Relaxed surfaces of BaZnC2O6 (R-3)

Miller indices refer to the conventional cell with roughly a = 5.1 Å, c = 17.6 Å. A slab's termination, or an adsorbate's site, needn't be the most stable one. Unless it was free, the lattice is the bulk crystal's, which may come from another functional.

A (10-14) slab (4 Ba, 8 C, 24 O and 4 Zn atoms), relaxed in r2SCAN:
40
Lattice="5.0149 0 0 0 8.1186 0 0 0 26.9287" pbc="T T F"
O 4.863 6.18 8.018
O 0.752 2.049 8.397
C 4.898 7.197 8.776
O 3.679 2.688 8.918
Ba 2.389 5.216 8.894
C 4.964 2.764 9.086
Zn 2.379 1.142 9.156
O 3.79 7.753 9.182
O 1.014 7.591 9.279
O 0.419 3.637 9.918
O 2.223 1.24 11.172
O 3.524 5.407 11.351
O 1.341 5.696 11.659
Ba 4.911 8.03 11.847
C 2.579 2.235 11.925
Zn 0.045 4.072 11.902
C 2.55 5.908 12.046
O 3.833 2.427 12.137
O 1.701 2.939 12.526
O 2.808 6.709 13.006
O 4.714 4.508 13.923
O 0.806 0.159 14.403
O 3.69 0.671 14.792
C 4.972 5.308 14.883
C 4.943 0.863 15.004
Zn 2.462 7.144 15.027
Ba 2.611 3.186 15.082
O 1.166 5.521 15.269
O 3.998 5.809 15.578
O 0.285 1.858 15.757
O 2.089 7.579 17.011
O 1.493 3.625 17.649
O 3.733 3.463 17.747
C 2.558 0.334 17.843
Zn 0.129 1.956 17.773
O 3.844 0.41 18.011
Ba 0.118 6 18.035
C 2.624 4.019 18.153
O 1.755 1.049 18.531
O 2.66 5.037 18.911

A (01-12) slab (3 Ba, 6 C, 18 O and 3 Zn atoms), relaxed in r2SCAN:
30
Lattice="5.0149 0 0 0 6.3845 0 0 0 29.5009" pbc="T T F"
O 4.74 4.378 9.352
C 4.77 3.151 9.594
O 0.856 2.474 9.72
O 3.682 2.446 9.761
Ba 4.821 0.139 10.71
Zn 2.295 3.029 10.964
O 2.157 1.137 11.807
O 1.077 4.207 12.077
O 3.867 3.96 12.271
C 0.034 3.732 12.706
C 2.525 0.731 12.979
O 3.777 0.535 13.204
O 0.221 3.128 13.825
O 1.657 0.429 13.863
Zn 0 1.223 14.75
Ba 2.507 4.415 14.75
O 3.358 2.016 15.638
O 4.793 5.702 15.675
O 1.237 1.91 16.297
C 2.49 1.715 16.521
C 4.98 5.098 16.795
O 1.147 4.87 17.23
O 3.938 4.623 17.424
O 2.858 1.308 17.694
Zn 2.72 5.801 18.537
Ba 0.194 2.307 18.791
O 1.333 6.384 19.74
O 4.159 6.356 19.781
C 0.245 5.679 19.907
O 0.274 4.452 20.149
